Relaxed structures from a DFT study of S on N's site in BN (F-43m)

They can include metastable forms and reference structures, such as a clean host or a free molecule. Learned potentials proposed many of the starting structures, and made any amorphous part.

A periodic cell (B128N127S, charge +1), relaxed in HSE06:
256
Lattice="-7.1926 7.1926 7.1926 7.1926 -7.1926 7.1926 7.1926 7.1926 -7.1926" pbc="T T T"
B 7.191 5.417 -5.393
N 8.1 4.529 -4.461
N 6.294 6.296 -4.496
B 7.191 3.598 -3.574
B 5.395 5.394 -3.597
N 4.484 2.695 -2.686
N 8.091 2.697 -2.692
N 6.294 4.495 -2.694
N 4.499 6.289 -2.701
B 3.588 1.797 -1.79
B 7.189 1.794 -1.789
B 10.791 1.801 -1.793
B 1.798 3.594 -1.798
B 5.392 3.593 -1.793
B 8.994 3.6 -1.79
B 3.601 5.386 -1.803
B 7.195 5.397 -1.793
B 5.403 7.187 -1.803
B 3.626 8.982 -1.828
N 4.493 0.899 -0.895
N 8.09 0.899 -0.897
N 11.685 0.903 -0.899
N 2.694 2.696 -0.896
N 6.293 2.696 -0.897
N 9.89 2.698 -0.897
N 0.9 4.494 -0.899
N 4.497 4.492 -0.899
N 8.093 4.496 -0.897
N 2.704 6.283 -0.906
N 6.297 6.291 -0.899
N 4.506 8.084 -0.906
N 2.731 9.882 -0.933
B 1.927 8.861 -0.129
B 3.598 0.005 0.003
B 7.192 0 0.003
B 10.781 0.007 -0.001
B 1.796 1.8 0.002
B 5.394 1.798 0.003
B 8.989 1.799 0.002
B 0.001 3.595 0.001
B 3.596 3.594 0
B 7.194 3.595 0.002
B 1.801 5.386 -0.004
B 5.402 5.387 -0.001
B 3.626 7.163 -0.008
N 0.899 -0.894 0.899
N 4.506 -0.888 0.902
N 8.091 -0.899 0.899
N 11.676 -0.888 0.897
N 2.697 0.901 0.901
N 6.296 0.902 0.9
N 9.887 0.902 0.898
N 0.899 2.697 0.899
N 4.495 2.697 0.899
N 8.091 2.697 0.899
N -0.9 4.494 0.9
N 2.697 4.494 0.898
N 6.296 4.492 0.898
N 9.887 4.492 0.9
N 0.899 6.288 0.899
N 4.506 6.282 0.897
N 2.731 8.058 0.891
S 0.899 9.89 0.899
B 3.626 -1.769 1.807
B 7.195 -1.798 1.798
B 10.783 -1.796 1.796
B 1.802 0.008 1.802
B 5.402 0.007 1.8
B 8.99 0 1.796
B 12.585 0.005 1.796
B 0.001 1.8 1.797
B 3.596 1.8 1.798
B 7.194 1.799 1.797
B 10.789 1.798 1.796
B -1.799 3.594 1.798
B 1.796 3.595 1.797
B 5.394 3.596 1.796
B 8.989 3.595 1.797
B -0.004 5.386 1.802
B 3.598 5.389 1.796
B 7.192 5.395 1.796
B 1.799 7.17 1.8
B 5.399 7.191 1.796
B 3.618 8.989 1.8
B -0.13 8.861 1.928
B 1.927 10.918 1.928
N 4.506 -2.69 2.705
N 11.685 -2.698 2.697
N 2.704 -0.888 2.705
N 6.297 -0.897 2.698
N 9.89 -0.902 2.694
N 0.9 0.901 2.698
N 4.497 0.903 2.698
N 8.093 0.899 2.696
N 11.69 0.899 2.694
N -0.897 2.696 2.695
N 2.694 2.698 2.695
N 6.293 2.698 2.696
N 9.89 2.696 2.696
N 0.898 4.494 2.698
N 4.493 4.496 2.694
N 8.09 4.496 2.696
N -0.907 6.283 2.705
N 2.697 6.291 2.697
N 6.293 6.296 2.694
N 0.891 8.058 2.731
N 4.498 8.092 2.697
N -0.933 9.882 2.731
N 2.731 9.898 2.731
B 3.626 -3.588 3.626
B 7.195 -3.596 3.597
B 10.783 -3.599 3.599
B 1.806 -1.769 3.626
B 5.403 -1.793 3.602
B 8.992 -1.806 3.589
B 0.002 0.005 3.599
B 3.601 0.009 3.602
B 7.195 -0.002 3.591
B 10.794 -0.005 3.588
B -1.791 1.797 3.589
B 1.798 1.8 3.597
B 5.392 1.801 3.591
B 8.994 1.794 3.588
B 0 3.594 3.597
B 3.588 3.598 3.589
B 7.188 3.6 3.588
B -1.804 5.386 3.602
B 1.795 5.389 3.599
B 5.389 5.4 3.588
B -0.009 7.163 3.626
B 3.595 7.193 3.596
B -1.828 8.982 3.626
B 1.799 8.989 3.619
N 4.506 -4.493 4.507
N 8.091 -4.495 4.496
N 2.704 -2.69 4.507
N 6.297 -2.697 4.498
N 9.89 -2.701 4.493
N 0.901 -0.888 4.507
N 4.499 -0.895 4.5
N 8.094 -0.91 4.484
N -0.896 0.899 4.493
N 2.697 0.903 4.498
N 6.293 0.899 4.493
N 9.897 0.892 4.485
N -2.686 2.695 4.484
N 0.899 2.697 4.496
N 4.484 2.7 4.484
N 8.091 2.697 4.491
N -0.9 4.492 4.498
N 2.693 4.496 4.493
N 6.286 4.502 4.485
N -2.702 6.289 4.5
N 0.896 6.282 4.507
N 4.491 6.298 4.491
N -0.907 8.084 4.507
N 2.697 8.092 4.499
B 7.192 -5.392 5.394
B 5.402 -3.595 5.402
B 3.601 -1.793 5.403
B 7.195 -1.804 5.393
B 1.799 0.007 5.402
B 5.395 0.001 5.395
B 8.999 -0.03 5.365
B 0.002 1.798 5.394
B 3.591 1.801 5.393
B 7.191 1.797 5.372
B -1.793 3.593 5.393
B 1.795 3.596 5.394
B 5.364 3.605 5.365
B 8.992 3.598 5.372
B -3.597 5.394 5.395
B -0.002 5.387 5.402
B 3.587 5.4 5.389
B 7.184 5.424 5.365
B -1.804 7.187 5.404
B 1.795 7.19 5.4
B 5.389 7.201 5.389
N 8.09 -6.292 6.294
N 6.296 -4.495 6.297
N 4.497 -2.697 6.298
N 2.697 -0.897 6.298
N 6.294 -0.902 6.294
N 0.9 0.902 6.297
N 4.492 0.899 6.294
N 8.099 0.865 6.26
N -0.898 2.696 6.294
N 2.695 2.698 6.293
N 6.259 2.705 6.26
N -2.695 4.495 6.294
N 0.898 4.492 6.297
N 4.484 4.502 6.287
N 8.083 4.529 6.26
N -4.496 6.296 6.294
N -0.9 6.291 6.298
N 2.693 6.296 6.293
N 6.286 6.304 6.287
B 7.063 3.726 7.063
B 7.188 -7.184 7.189
B 5.394 -5.392 7.193
B 3.596 -3.596 7.195
B 1.798 -1.798 7.195
B 5.392 -1.804 7.196
B 0.002 0 7.193
B 3.591 -0.002 7.196
B 7.191 -0.022 7.191
B -1.79 1.794 7.189
B 1.796 1.799 7.194
B 5.372 1.797 7.191
B -3.574 3.598 7.191
B 0.001 3.595 7.194
B 3.588 3.6 7.189
B -5.393 5.417 7.191
B -1.793 5.396 7.196
B 1.795 5.395 7.193
B 5.364 5.424 7.184
N 6.293 -6.292 8.091
N 4.495 -4.495 8.092
N 0.899 -0.899 8.092
N 4.484 -0.91 8.094
N -0.898 0.899 8.091
N 2.695 0.899 8.093
N 6.259 0.865 8.1
N -2.693 2.697 8.092
N 0.899 2.697 8.092
N 4.49 2.697 8.092
N -4.462 4.529 8.1
N -0.898 4.496 8.093
N 2.695 4.496 8.091
N 6.259 4.529 8.084
B 3.588 -1.806 8.992
B 1.795 0 8.991
B 5.364 -0.03 8.999
B 0.001 1.799 8.99
B 3.587 1.794 8.995
B -1.79 3.6 8.995
B 1.796 3.595 8.99
B 5.372 3.598 8.992
N 4.493 -2.701 9.89
N 2.693 -0.902 9.891
N 0.898 0.902 9.887
N 4.484 0.892 9.897
N -0.898 2.698 9.89
N 2.695 2.696 9.89
N 0.9 4.492 9.887
B 3.598 -3.599 10.784
B 1.795 -1.796 10.784
B -0.002 0.007 10.782
B 3.587 -0.005 10.795
B -1.793 1.801 10.791
B 1.795 1.798 10.789
N 2.696 -2.698 11.685
N 0.896 -0.888 11.677
N -0.9 0.903 11.686
N 2.693 0.899 11.691
B 1.795 0.005 12.585

A periodic cell (B128N127S, charge +1), relaxed in DD-r2SCAN (22.4% exact exchange):
256
Lattice="-7.1836 7.1836 7.1836 7.1836 -7.1836 7.1836 7.1836 7.1836 -7.1836" pbc="T T T"
B 7.182 5.411 -5.386
N 8.09 4.523 -4.456
N 6.286 6.289 -4.49
B 7.181 3.593 -3.569
B 5.388 5.387 -3.592
N 4.478 2.691 -2.682
N 8.081 2.694 -2.688
N 6.286 4.489 -2.691
N 4.494 6.281 -2.698
B 3.584 1.795 -1.788
B 7.179 1.792 -1.787
B 10.777 1.799 -1.79
B 1.795 3.589 -1.796
B 5.385 3.589 -1.79
B 8.983 3.596 -1.787
B 3.597 5.379 -1.801
B 7.186 5.39 -1.79
B 5.396 7.178 -1.801
B 3.621 8.971 -1.825
N 4.487 0.897 -0.894
N 8.08 0.898 -0.896
N 11.67 0.902 -0.898
N 2.69 2.693 -0.895
N 6.285 2.693 -0.896
N 9.877 2.695 -0.896
N 0.899 4.488 -0.898
N 4.492 4.486 -0.898
N 8.082 4.49 -0.896
N 2.701 6.274 -0.905
N 6.289 6.283 -0.898
N 4.5 8.074 -0.905
N 2.727 9.869 -0.931
B 1.924 8.85 -0.129
B 3.593 0.005 0.003
B 7.183 0 0.003
B 10.767 0.008 -0.001
B 1.794 1.797 0.002
B 5.387 1.796 0.003
B 8.978 1.797 0.002
B 0.001 3.59 0.002
B 3.591 3.589 0
B 7.184 3.59 0.002
B 1.799 5.379 -0.004
B 5.395 5.38 -0.001
B 3.621 7.154 -0.008
N 0.897 -0.893 0.898
N 4.5 -0.887 0.901
N 8.081 -0.898 0.898
N 11.662 -0.887 0.896
N 2.694 0.899 0.899
N 6.288 0.901 0.899
N 9.874 0.901 0.897
N 0.897 2.694 0.898
N 4.489 2.694 0.898
N 8.081 2.694 0.898
N -0.899 4.488 0.899
N 2.694 4.488 0.897
N 6.288 4.487 0.897
N 9.874 4.487 0.899
N 0.897 6.28 0.898
N 4.5 6.274 0.896
N 2.727 8.048 0.889
S 0.897 9.877 0.898
B 3.621 -1.766 1.805
B 7.185 -1.796 1.796
B 10.769 -1.794 1.793
B 1.799 0.009 1.8
B 5.395 0.008 1.797
B 8.979 0 1.794
B 12.569 0.005 1.793
B 0.001 1.797 1.795
B 3.591 1.798 1.796
B 7.184 1.797 1.795
B 10.775 1.796 1.794
B -1.797 3.589 1.796
B 1.794 3.59 1.795
B 5.387 3.592 1.794
B 8.978 3.59 1.795
B -0.004 5.379 1.8
B 3.593 5.382 1.793
B 7.183 5.388 1.794
B 1.797 7.161 1.798
B 5.393 7.181 1.793
B 3.614 8.978 1.798
B -0.13 8.85 1.925
B 1.924 10.904 1.925
N 4.5 -2.687 2.702
N 11.67 -2.694 2.694
N 2.701 -0.887 2.702
N 6.289 -0.895 2.695
N 9.877 -0.901 2.69
N 0.899 0.899 2.694
N 4.492 0.902 2.695
N 8.082 0.898 2.693
N 11.675 0.897 2.69
N -0.896 2.693 2.691
N 2.69 2.695 2.691
N 6.285 2.695 2.693
N 9.877 2.693 2.693
N 0.896 4.488 2.694
N 4.487 4.49 2.69
N 8.08 4.49 2.693
N -0.906 6.274 2.702
N 2.693 6.283 2.694
N 6.285 6.288 2.69
N 0.889 8.048 2.728
N 4.492 8.082 2.694
N -0.932 9.869 2.728
N 2.727 9.886 2.728
B 3.621 -3.584 3.622
B 7.185 -3.592 3.592
B 10.769 -3.595 3.594
B 1.804 -1.766 3.622
B 5.396 -1.791 3.598
B 8.98 -1.804 3.584
B 0.002 0.005 3.594
B 3.597 0.009 3.598
B 7.186 -0.002 3.587
B 10.78 -0.006 3.583
B -1.789 1.795 3.584
B 1.795 1.798 3.592
B 5.385 1.799 3.587
B 8.983 1.792 3.583
B -0.001 3.589 3.592
B 3.584 3.593 3.584
B 7.179 3.596 3.583
B 10.777 3.589 3.587
B -1.802 5.379 3.598
B 1.792 5.382 3.594
B 5.382 5.393 3.583
B 8.976 5.39 3.587
B -0.009 7.154 3.622
B 3.591 7.184 3.591
B -1.826 8.971 3.622
B 1.797 8.978 3.615
N 4.5 -4.487 4.501
N 8.081 -4.49 4.49
N 2.701 -2.687 4.501
N 6.289 -2.693 4.493
N 9.877 -2.698 4.487
N 0.9 -0.887 4.501
N 4.494 -0.894 4.494
N 8.084 -0.909 4.479
N -0.895 0.897 4.487
N 2.694 0.902 4.493
N 6.286 0.898 4.487
N 9.884 0.89 4.479
N -2.683 2.691 4.479
N 0.897 2.694 4.49
N 4.478 2.696 4.479
N 8.081 2.694 4.485
N -0.899 4.486 4.493
N 2.689 4.49 4.487
N 6.278 4.497 4.479
N 9.876 4.489 4.487
N -2.699 6.281 4.494
N 0.895 6.274 4.501
N 4.485 6.29 4.486
N -0.906 8.074 4.501
N 2.693 8.082 4.493
B 7.183 -5.385 5.388
B 5.395 -3.591 5.396
B 3.597 -1.791 5.397
B 7.186 -1.802 5.386
B 1.797 0.008 5.396
B 5.388 0.001 5.389
B 8.987 -0.03 5.358
B 0.002 1.796 5.388
B 3.586 1.799 5.386
B 7.181 1.794 5.365
B -1.791 3.589 5.386
B 1.793 3.592 5.388
B 5.357 3.6 5.358
B 8.981 3.593 5.365
B -3.593 5.387 5.389
B -0.002 5.38 5.396
B 3.582 5.393 5.383
B 7.175 5.417 5.358
B -1.802 7.178 5.397
B 1.792 7.181 5.394
B 5.382 7.193 5.383
N 8.08 -6.284 6.286
N 6.288 -4.489 6.289
N 4.492 -2.693 6.29
N 2.694 -0.895 6.29
N 6.286 -0.901 6.286
N 0.898 0.901 6.289
N 4.486 0.898 6.286
N 8.09 0.864 6.252
N -0.897 2.693 6.286
N 2.692 2.695 6.286
N 6.251 2.703 6.252
N -2.692 4.489 6.286
N 0.896 4.487 6.289
N 4.478 4.497 6.279
N 8.072 4.523 6.252
N -4.491 6.289 6.286
N -0.899 6.283 6.29
N 2.689 6.288 6.285
N 6.278 6.297 6.278
B 7.054 3.721 7.055
B 7.179 -7.175 7.18
B 5.387 -5.385 7.184
B 3.591 -3.592 7.186
B 1.795 -1.796 7.186
B 5.385 -1.802 7.187
B 0.002 0 7.184
B 3.586 -0.002 7.187
B 7.182 -0.023 7.182
B -1.788 1.792 7.18
B 1.794 1.797 7.185
B 5.364 1.794 7.182
B -3.57 3.593 7.182
B 0.001 3.59 7.185
B 3.583 3.596 7.18
B -5.387 5.411 7.182
B -1.791 5.39 7.187
B 1.793 5.388 7.184
B 5.357 5.417 7.176
N 6.285 -6.284 8.081
N 4.489 -4.49 8.082
N 0.897 -0.898 8.082
N 4.478 -0.909 8.084
N -0.897 0.898 8.081
N 2.692 0.898 8.083
N 6.251 0.864 8.091
N -2.689 2.694 8.082
N 0.897 2.694 8.082
N 4.484 2.694 8.082
N -4.457 4.523 8.091
N -0.897 4.49 8.083
N 2.692 4.49 8.081
N 6.251 4.523 8.073
B 3.584 -1.804 8.981
B 1.793 0 8.98
B 5.357 -0.03 8.988
B 0.001 1.797 8.978
B 3.583 1.792 8.984
B -1.788 3.596 8.984
B 1.794 3.59 8.978
B 5.364 3.593 8.981
N 4.487 -2.698 9.878
N 2.689 -0.901 9.878
N 0.896 0.901 9.875
N 4.478 0.89 9.885
N -0.897 2.695 9.878
N 2.692 2.693 9.878
N 0.898 4.487 9.875
B -0.002 0.008 10.768
B 3.582 -0.006 10.781
B -1.791 1.799 10.778
B 1.793 1.796 10.776
N 0.895 -0.887 11.662
N -0.899 0.902 11.671
N 2.689 0.897 11.676
B 1.792 0.005 12.569

A periodic cell (B128N127S, charge +1), relaxed in r2SCAN:
256
Lattice="-7.2192 7.2192 7.2192 7.2192 -7.2192 7.2192 7.2192 7.2192 -7.2192" pbc="T T T"
B 7.217 5.438 -5.413
N 8.13 4.546 -4.478
N 6.317 6.32 -4.512
B 7.217 3.611 -3.586
B 5.415 5.413 -3.61
N 4.5 2.704 -2.696
N 8.121 2.707 -2.702
N 6.317 4.511 -2.704
N 4.516 6.312 -2.712
B 3.601 1.803 -1.797
B 7.215 1.801 -1.796
B 10.83 1.808 -1.799
B 1.804 3.607 -1.805
B 5.412 3.606 -1.799
B 9.027 3.614 -1.796
B 3.615 5.405 -1.81
B 7.222 5.416 -1.799
B 5.423 7.214 -1.81
B 3.639 9.015 -1.834
N 4.509 0.902 -0.898
N 8.12 0.902 -0.901
N 11.728 0.906 -0.903
N 2.704 2.706 -0.899
N 6.316 2.706 -0.901
N 9.926 2.709 -0.901
N 0.903 4.51 -0.902
N 4.514 4.508 -0.903
N 8.122 4.512 -0.901
N 2.714 6.305 -0.91
N 6.32 6.314 -0.903
N 4.523 8.114 -0.91
N 2.74 9.917 -0.936
B 1.933 8.895 -0.128
B 3.611 0.006 0.003
B 7.219 0 0.003
B 10.821 0.008 -0.001
B 1.803 1.806 0.002
B 5.414 1.805 0.003
B 9.022 1.806 0.002
B 0.001 3.608 0.002
B 3.609 3.607 0
B 7.22 3.608 0.002
B 1.808 5.405 -0.004
B 5.421 5.407 -0.001
B 3.639 7.189 -0.008
N 0.902 -0.897 0.903
N 4.523 -0.891 0.906
N 8.121 -0.902 0.903
N 11.719 -0.891 0.9
N 2.707 0.904 0.904
N 6.319 0.905 0.904
N 9.923 0.905 0.902
N 0.902 2.707 0.903
N 4.511 2.707 0.903
N 8.121 2.707 0.903
N -0.903 4.51 0.904
N 2.707 4.51 0.901
N 6.319 4.509 0.902
N 9.923 4.509 0.904
N 0.902 6.311 0.903
N 4.523 6.306 0.9
N 2.74 8.088 0.894
S 0.902 9.926 0.903
B 3.639 -1.775 1.814
B 7.221 -1.805 1.805
B 10.823 -1.803 1.802
B 1.808 0.009 1.809
B 5.421 0.008 1.806
B 9.023 0 1.803
B 12.631 0.006 1.802
B 0.001 1.806 1.804
B 3.609 1.807 1.805
B 7.22 1.806 1.803
B 10.829 1.805 1.803
B -1.806 3.607 1.805
B 1.803 3.608 1.804
B 5.414 3.61 1.803
B 9.022 3.608 1.803
B -0.005 5.405 1.809
B 3.611 5.409 1.802
B 7.219 5.415 1.803
B 1.806 7.196 1.807
B 5.419 7.217 1.802
B 3.632 9.022 1.807
B -0.129 8.895 1.933
B 1.933 10.957 1.933
N 4.523 -2.7 2.715
N 11.728 -2.708 2.707
N 2.714 -0.891 2.715
N 6.32 -0.9 2.708
N 9.927 -0.905 2.703
N 0.903 0.904 2.708
N 4.514 0.906 2.708
N 8.122 0.902 2.706
N 11.733 0.902 2.703
N -0.9 2.706 2.705
N 2.704 2.708 2.705
N 6.316 2.709 2.706
N 9.926 2.706 2.706
N 0.9 4.51 2.708
N 4.509 4.513 2.703
N 8.12 4.512 2.706
N -0.911 6.305 2.715
N 2.706 6.314 2.707
N 6.316 6.319 2.703
N 0.893 8.088 2.741
N 4.514 8.122 2.707
N -0.937 9.917 2.741
N 2.74 9.935 2.741
B 3.639 -3.601 3.64
B 7.221 -3.61 3.61
B 10.823 -3.613 3.612
B 1.813 -1.775 3.64
B 5.423 -1.799 3.615
B 9.025 -1.812 3.602
B 0.002 0.006 3.612
B 3.615 0.009 3.615
B 7.222 -0.002 3.604
B 10.834 -0.006 3.601
B -1.798 1.803 3.602
B 1.804 1.807 3.61
B 5.412 1.808 3.604
B 9.027 1.801 3.601
B -0.001 3.607 3.61
B 3.601 3.611 3.602
B 7.215 3.614 3.601
B 10.83 3.606 3.604
B -1.811 5.405 3.615
B 1.801 5.409 3.612
B 5.408 5.42 3.601
B 9.02 5.416 3.604
B -0.009 7.189 3.64
B 3.608 7.22 3.609
B -1.835 9.015 3.64
B 1.806 9.022 3.633
N 4.523 -4.509 4.523
N 8.121 -4.512 4.512
N 2.714 -2.7 4.524
N 6.32 -2.707 4.515
N 9.927 -2.711 4.51
N 0.905 -0.891 4.523
N 4.516 -0.898 4.517
N 8.124 -0.914 4.501
N -0.899 0.902 4.51
N 2.707 0.906 4.515
N 6.317 0.903 4.509
N 9.933 0.895 4.501
N -2.697 2.704 4.501
N 0.902 2.707 4.512
N 4.5 2.71 4.501
N 8.121 2.707 4.507
N -0.904 4.508 4.515
N 2.703 4.513 4.51
N 6.309 4.52 4.501
N 9.925 4.511 4.509
N -2.712 6.312 4.517
N 0.899 6.306 4.523
N 4.507 6.321 4.508
N -0.911 8.114 4.524
N 2.706 8.122 4.515
B 7.219 -5.412 5.414
B 5.421 -3.608 5.422
B 3.615 -1.799 5.424
B 7.222 -1.81 5.413
B 1.806 0.008 5.422
B 5.415 0.001 5.415
B 9.032 -0.03 5.385
B 0.002 1.805 5.414
B 3.603 1.808 5.413
B 7.217 1.803 5.391
B -1.8 3.606 5.413
B 1.802 3.61 5.414
B 5.384 3.618 5.385
B 9.025 3.611 5.391
B -3.611 5.413 5.415
B -0.002 5.407 5.422
B 3.6 5.42 5.409
B 7.21 5.444 5.385
B -1.811 7.214 5.424
B 1.801 7.217 5.42
B 5.408 7.228 5.409
N 8.12 -6.315 6.317
N 6.319 -4.511 6.32
N 4.514 -2.707 6.321
N 2.707 -0.9 6.321
N 6.317 -0.905 6.318
N 0.903 0.905 6.32
N 4.509 0.903 6.318
N 8.13 0.869 6.283
N -0.901 2.706 6.317
N 2.705 2.709 6.317
N 6.282 2.716 6.283
N -2.705 4.511 6.318
N 0.901 4.509 6.32
N 4.5 4.52 6.309
N 8.112 4.546 6.283
N -4.513 6.32 6.318
N -0.904 6.314 6.321
N 2.703 6.319 6.316
N 6.309 6.328 6.309
B 7.09 3.738 7.091
B 7.215 -7.21 7.215
B 5.414 -5.412 7.219
B 3.609 -3.61 7.222
B 1.804 -1.805 7.222
B 5.412 -1.81 7.222
B 0.002 0 7.219
B 3.603 -0.002 7.222
B 7.217 -0.023 7.218
B -1.797 1.801 7.215
B 1.803 1.806 7.221
B 5.391 1.803 7.218
B -3.587 3.611 7.218
B 0.001 3.608 7.221
B 3.6 3.614 7.215
B -5.414 5.438 7.218
B -1.8 5.416 7.222
B 1.802 5.415 7.219
B 5.384 5.444 7.211
N 6.316 -6.315 8.12
N 4.511 -4.512 8.122
N 0.902 -0.902 8.122
N 4.5 -0.914 8.125
N -0.901 0.902 8.12
N 2.705 0.902 8.123
N 6.282 0.869 8.131
N -2.703 2.707 8.122
N 0.902 2.707 8.122
N 4.506 2.707 8.122
N -4.479 4.546 8.131
N -0.901 4.512 8.123
N 2.705 4.512 8.12
N 6.282 4.546 8.113
B 3.601 -1.812 9.026
B 1.802 0 9.024
B 5.384 -0.03 9.033
B 0.001 1.806 9.023
B 3.6 1.801 9.028
B -1.797 3.614 9.028
B 1.803 3.608 9.023
B 5.391 3.611 9.026
N 4.509 -2.711 9.927
N 2.703 -0.905 9.927
N 0.901 0.905 9.924
N 4.5 0.895 9.934
N -0.901 2.709 9.927
N 2.705 2.706 9.927
N 0.903 4.509 9.924
B -0.002 0.008 10.821
B 3.6 -0.006 10.835
B -1.8 1.808 10.831
B 1.802 1.805 10.829
N 0.899 -0.891 11.72
N -0.904 0.906 11.729
N 2.703 0.902 11.734
B 1.801 0.006 12.632
